Relaxed crystal structures

LaTiO3 (Pnma), relaxed in r2SCANh:
{"group": "Pnma", "cell": {"a": 5.602, "b": 7.938, "c": 5.604}, "sites": [["La", "4c", 0.0513, 0.25, 0.4929], ["Ti", "4a", 0, 0, 0], ["O", "4c", 0.4932, 0.25, 0.582], ["O", "8d", 0.2005, 0.541, 0.71]]}

LaInO3 (Pnma), no spin, relaxed in r2SCAN:
{"group": "Pnma", "cell": {"a": 5.95, "b": 8.251, "c": 5.735}, "sites": [["La", "4c", 0.0533, 0.25, 0.4845], ["In", "4a", 0, 0, 0], ["O", "4c", 0.4552, 0.25, 0.6129], ["O", "8d", 0.1983, 0.5597, 0.6961]]}

LaRhO3 (Pnma), no spin, relaxed in r2SCAN:
{"group": "Pnma", "cell": {"a": 5.751, "b": 7.904, "c": 5.515}, "sites": [["La", "4c", 0.0617, 0.25, 0.4842], ["Rh", "4a", 0, 0, 0], ["O", "4c", 0.4759, 0.25, 0.5967], ["O", "8d", 0.2005, 0.5494, 0.6951]]}
